Relaxed structures: Pm-3m CsPbF3(100) on P42/mnm SnO2(100)

2 cells of CsPbF3(100) on 3 of SnO2(100), with [010] along [010]; the film is strained by +0.1% and −1.0% in the plane and +0.3% along its normal. The learned potential PET-MAD placed the film on the substrate, for up to three pairs of terminations. DFT then relaxed up to 6 Å on each side of the interface, with the rest of the substrate held and the rest of the film rigid, and the same atoms of each slab alone.

The interface (8 Cs, 24 F, 48 O, 8 Pb and 24 Sn atoms), relaxed in r2SCAN+rVV10:
112
Lattice="0 4.7519 0 -9.6145 0 0 0 0 50.4" pbc="T T F"
O -6.41 1.725 6.55
O -3.206 1.725 6.55
O -0.001 1.725 6.55
Sn -8.013 2.321 7.584
Sn -4.808 2.321 7.584
Sn -1.603 2.321 7.584
O -6.41 3.425 8.443
O -3.205 3.425 8.443
O 0 3.425 8.443
O -8.013 0.973 9.101
O -4.809 0.973 9.101
O -1.604 0.973 9.101
Sn -6.411 0.005 9.986
Sn -3.206 0.005 9.986
Sn -0.001 0.005 9.986
O -8.013 3.822 10.894
O -4.809 3.822 10.894
O -1.604 3.822 10.894
O -6.41 1.451 11.445
O -3.205 1.451 11.445
O 0 1.451 11.445
Sn -8.012 2.376 12.358
Sn -4.807 2.376 12.358
Sn -1.602 2.376 12.358
O -6.41 3.3 13.281
O -3.205 3.3 13.281
O 0 3.3 13.281
O -8.012 0.923 13.81
O -4.807 0.923 13.81
O -1.602 0.923 13.81
Sn -6.41 0 14.734
Sn -3.205 0 14.734
Sn 0 0 14.734
O -8.012 3.828 15.657
O -4.807 3.828 15.657
O -1.602 3.828 15.657
O -6.41 1.452 16.186
O -3.205 1.452 16.186
O 0 1.452 16.186
Sn -8.012 2.376 17.11
Sn -4.807 2.376 17.11
Sn -1.602 2.376 17.11
O -6.41 3.3 18.033
O -3.205 3.3 18.033
O 0 3.3 18.033
O -8.012 0.923 18.562
O -4.807 0.923 18.562
O -1.602 0.923 18.562
Sn -6.41 0 19.486
Sn -3.205 0 19.486
Sn 0 0 19.486
O -8.013 3.826 20.419
O -4.814 3.829 20.394
O -1.595 3.831 20.395
O -3.204 1.443 20.924
O -9.596 1.458 20.942
O -6.429 1.449 20.952
Sn -4.823 2.374 21.824
Sn -1.583 2.377 21.828
Sn -8.017 2.384 21.909
O -3.204 3.313 22.671
O -6.404 3.321 22.797
O -0.008 3.324 22.813
O -4.788 1.005 23.326
O -1.611 0.998 23.317
O -8.024 0.944 23.388
Sn -3.193 4.708 24.09
Sn -6.388 0.002 24.276
Sn -0.046 4.741 24.327
O -4.729 3.964 25.156
O -1.716 3.992 25.231
O -7.997 3.981 25.329
F -6.289 1.47 25.679
F -0.093 1.465 25.706
Pb -7.921 2.494 27.004
Pb -3.629 2.94 27.015
F -3.511 0.335 27.683
F -5.801 3.116 27.829
F -8.494 3.454 29.271
F -3.198 2.882 29.386
Cs -1.131 0.66 29.464
Cs -5.721 0.655 29.609
F -8.318 0.731 31.744
F -3.511 0.731 31.744
Pb -8.213 3.107 31.751
F -5.784 3.106 31.756
Pb -3.406 3.107 31.751
F -0.977 3.106 31.756
Cs -5.81 0.731 34.158
Cs -1.003 0.731 34.158
F -8.254 3.107 34.159
F -3.446 3.107 34.159
F -8.318 0.731 36.558
F -3.511 0.731 36.558
Pb -8.213 3.107 36.566
F -5.784 3.106 36.571
Pb -3.406 3.107 36.566
F -0.977 3.106 36.571
Cs -5.81 0.731 38.972
Cs -1.003 0.731 38.972
F -8.254 3.107 38.973
F -3.446 3.107 38.973
F -8.42 0.74 41.54
F -3.612 0.74 41.54
Pb -8.157 3.115 41.481
Pb -3.35 3.115 41.481
F -5.684 3.095 41.558
F -0.877 3.095 41.558
Cs -5.774 0.734 43.631
Cs -0.967 0.734 43.631
F -8.3 3.111 43.793
F -3.493 3.111 43.793

The strained slab of Pm-3m CsPbF3(100) alone (8 Cs, 24 F and 8 Pb atoms), relaxed in r2SCAN+rVV10:
40
Lattice="0 4.7519 0 -9.6145 0 0 0 0 30.24" pbc="T T F"
Pb -8.257 3.146 6.745
Pb -3.449 3.145 6.748
F -8.26 0.771 7.176
F -3.454 0.771 7.176
F -5.849 3.149 7.152
F -1.041 3.148 7.15
F -8.262 3.144 8.955
F -3.454 3.146 8.958
Cs -5.843 0.779 9.104
Cs -1.031 0.766 9.101
F -8.323 0.77 11.446
F -3.515 0.77 11.446
Pb -8.218 3.146 11.453
F -5.789 3.145 11.458
Pb -3.41 3.146 11.453
F -0.982 3.145 11.458
Cs -5.815 0.77 13.86
Cs -1.008 0.77 13.86
F -8.258 3.146 13.861
F -3.451 3.146 13.861
F -8.323 0.77 16.26
F -3.515 0.77 16.26
Pb -8.218 3.146 16.267
F -5.789 3.145 16.273
Pb -3.41 3.146 16.267
F -0.982 3.145 16.273
Cs -5.815 0.77 18.674
Cs -1.008 0.77 18.674
F -8.258 3.146 18.675
F -3.451 3.146 18.675
F -8.425 0.779 21.241
F -3.617 0.779 21.241
Pb -8.162 3.153 21.183
Pb -3.355 3.153 21.183
F -5.689 3.134 21.259
F -0.882 3.134 21.259
Cs -5.779 0.772 23.333
Cs -0.972 0.772 23.333
F -8.305 3.15 23.495
F -3.498 3.15 23.495

The interface (8 Cs, 24 F, 48 O, 8 Pb and 24 Sn atoms), relaxed in r2SCAN+rVV10:
112
Lattice="0 4.7519 0 -9.6145 0 0 0 0 51.2" pbc="T T F"
O -6.41 1.725 6.636
O -3.206 1.725 6.636
O -0.001 1.725 6.636
Sn -8.013 2.321 7.671
Sn -4.808 2.321 7.671
Sn -1.603 2.321 7.671
O -6.41 3.425 8.53
O -3.205 3.425 8.53
O 0 3.425 8.53
O -8.013 0.973 9.188
O -4.809 0.973 9.188
O -1.604 0.973 9.188
Sn -6.411 0.005 10.072
Sn -3.206 0.005 10.072
Sn -0.001 0.005 10.072
O -8.013 3.822 10.98
O -4.809 3.822 10.98
O -1.604 3.822 10.98
O -6.41 1.451 11.532
O -3.205 1.451 11.532
O 0 1.451 11.532
Sn -8.012 2.376 12.444
Sn -4.807 2.376 12.444
Sn -1.602 2.376 12.444
O -6.41 3.3 13.368
O -3.205 3.3 13.368
O 0 3.3 13.368
O -8.012 0.923 13.897
O -4.807 0.923 13.897
O -1.602 0.923 13.897
Sn -6.41 0 14.82
Sn -3.205 0 14.82
Sn 0 0 14.82
O -8.012 3.828 15.744
O -4.807 3.828 15.744
O -1.602 3.828 15.744
O -6.41 1.452 16.273
O -3.205 1.452 16.273
O 0 1.452 16.273
Sn -8.012 2.376 17.196
Sn -4.807 2.376 17.196
Sn -1.602 2.376 17.196
O -6.41 3.3 18.12
O -3.205 3.3 18.12
O 0 3.3 18.12
O -8.012 0.923 18.649
O -4.807 0.923 18.649
O -1.602 0.923 18.649
Sn -6.41 0 19.572
Sn -3.205 0 19.572
Sn 0 0 19.572
O -8.018 3.816 20.467
O -4.801 3.816 20.467
O -1.602 3.822 20.498
O -6.409 1.409 21.045
O -3.174 1.444 21.057
O -0.031 1.444 21.057
Sn -8.043 2.367 21.909
Sn -4.776 2.367 21.91
Sn -1.602 2.435 22.028
O -6.409 3.322 22.708
O -9.577 3.391 22.869
O -3.242 3.391 22.869
O -7.989 1.061 23.488
O -4.829 1.062 23.488
O -1.602 1.077 23.549
Sn -6.409 4.654 24.142
Sn -9.586 0.027 24.433
Sn -3.232 0.027 24.433
O -7.895 3.971 25.306
O -4.923 3.971 25.306
O -1.602 3.967 25.288
F -9.364 1.259 26.084
F -3.452 1.258 26.085
Cs -6.409 2.094 26.79
Cs -1.6 2.583 27.483
Pb -8.792 0.161 29.074
Pb -4.028 0.161 29.074
F -6.422 0.164 29.431
F -1.618 0.174 29.542
F -8.719 2.514 29.489
F -4.08 2.514 29.491
F -8.835 0.163 31.351
F -4.028 0.163 31.351
Cs -6.392 2.539 31.35
Cs -1.584 2.539 31.35
Pb -8.794 0.163 33.757
F -6.366 0.162 33.763
Pb -3.987 0.163 33.757
F -1.558 0.162 33.763
F -8.899 2.539 33.75
F -4.092 2.539 33.75
F -8.835 0.163 36.165
F -4.028 0.163 36.165
Cs -6.392 2.539 36.164
Cs -1.584 2.539 36.164
Pb -8.794 0.163 38.572
F -6.366 0.162 38.577
Pb -3.987 0.163 38.572
F -1.558 0.162 38.577
F -8.899 2.539 38.565
F -4.092 2.539 38.565
Cs -6.414 2.538 40.918
Cs -1.606 2.538 40.918
F -8.833 0.16 41.068
F -4.026 0.16 41.068
F -8.841 2.537 42.846
F -4.034 2.537 42.846
F -6.414 0.164 42.873
F -1.606 0.164 42.873
Pb -8.838 0.16 43.279
Pb -4.031 0.16 43.279

The strained slab of Pm-3m CsPbF3(100) alone (8 Cs, 24 F and 8 Pb atoms), relaxed in r2SCAN+rVV10:
40
Lattice="0 4.7519 0 -9.6145 0 0 0 0 30.24" pbc="T T F"
F -9.044 0.622 6.782
F -4.104 0.576 6.762
Cs -6.266 2.991 6.979
Cs -1.486 3.011 6.975
F -6.205 0.599 9.015
Pb -8.713 0.641 9.092
Pb -3.895 0.592 9.094
F -1.4 0.669 9.149
F -8.976 3.029 9.064
F -4.19 2.957 9.098
F -8.826 0.601 11.563
F -4.019 0.601 11.563
Cs -6.383 2.977 11.563
Cs -1.575 2.977 11.563
Pb -8.786 0.601 13.97
F -6.357 0.601 13.975
Pb -3.978 0.601 13.97
F -1.549 0.601 13.975
F -8.89 2.977 13.963
F -4.083 2.977 13.963
F -8.826 0.601 16.378
F -4.019 0.601 16.378
Cs -6.383 2.977 16.377
Cs -1.575 2.977 16.377
Pb -8.786 0.601 18.784
F -6.357 0.601 18.79
Pb -3.978 0.601 18.784
F -1.549 0.601 18.79
F -8.89 2.977 18.777
F -4.083 2.977 18.777
Cs -6.405 2.977 21.13
Cs -1.597 2.977 21.13
F -8.824 0.599 21.281
F -4.017 0.599 21.281
F -6.405 0.602 23.085
F -1.597 0.602 23.085
F -8.833 2.976 23.059
F -4.025 2.976 23.059
Pb -8.829 0.599 23.492
Pb -4.022 0.599 23.492
